Relaxed surfaces of AgRh2Sb4Mg4Cu (Pc)

Miller indices refer to the conventional cell with roughly a = 7.6 Å, b = 8.9 Å, c = 7.6 Å, beta = 108.9°. A slab's termination, or an adsorbate's site, needn't be the most stable one. Unless it was free, the lattice is the bulk crystal's, which may come from another functional.

A (010) slab with H added as an adsorbate (Ag2Cu2HMg8Rh4Sb8), relaxed in RPBE with the first 12 atoms held:
25
Lattice="7.8094 0 0 -2.5721 7.3775 0 0 0 21.2158" pbc="T T F"
Ag 1.51 7.283 5.732
Sb 1.292 4.443 5.849
Sb 6.645 1.079 6.001
Mg 3.97 2.803 6.101
Rh -1.239 3.667 6.247
Mg -1.148 6.363 6.243
Rh 7.713 0.02 8.207
Cu 2.5 3.747 8.189
Mg 2.552 6.479 8.219
Sb 2.509 0.957 8.292
Mg -0.024 2.78 8.34
Sb 5.144 4.645 8.251
Rh 3.839 0.028 10.448
Sb 6.397 0.942 10.426
Mg 3.829 2.826 10.456
Cu 6.385 3.741 10.528
Sb 1.217 4.636 10.456
Mg -1.326 6.471 10.465
Mg 2.566 6.372 12.598
Sb 2.726 1.092 12.655
Mg -0.07 2.899 12.744
Rh 2.456 3.701 12.652
Sb 5.128 4.437 12.838
Ag -2.469 7.293 12.858
H 1.699 4.871 13.592

A (010) slab with H added as an adsorbate (Ag2Cu2HMg8Rh4Sb8), relaxed in RPBE with the first 12 atoms held:
25
Lattice="7.8094 0 0 -2.5721 7.3775 0 0 0 21.2158" pbc="T T F"
Ag 1.51 7.283 5.732
Sb 1.292 4.443 5.849
Sb 6.645 1.079 6.001
Mg 3.97 2.803 6.101
Rh -1.239 3.667 6.247
Mg -1.148 6.363 6.243
Rh 7.713 0.02 8.207
Cu 2.5 3.747 8.189
Mg 2.552 6.479 8.219
Sb 2.509 0.957 8.292
Mg -0.024 2.78 8.34
Sb 5.144 4.645 8.251
Sb 6.406 0.956 10.423
Mg 3.868 2.787 10.42
Rh 3.821 0.036 10.491
Cu 6.408 3.736 10.528
Sb 1.246 4.641 10.48
Mg -1.329 6.464 10.466
Mg 2.676 6.314 12.509
Rh 2.713 3.597 12.617
Sb 2.726 0.96 12.739
Mg 0.076 2.844 12.661
Sb 5.249 4.491 12.862
Ag -2.479 7.327 12.893
H 3.306 3.175 14.036
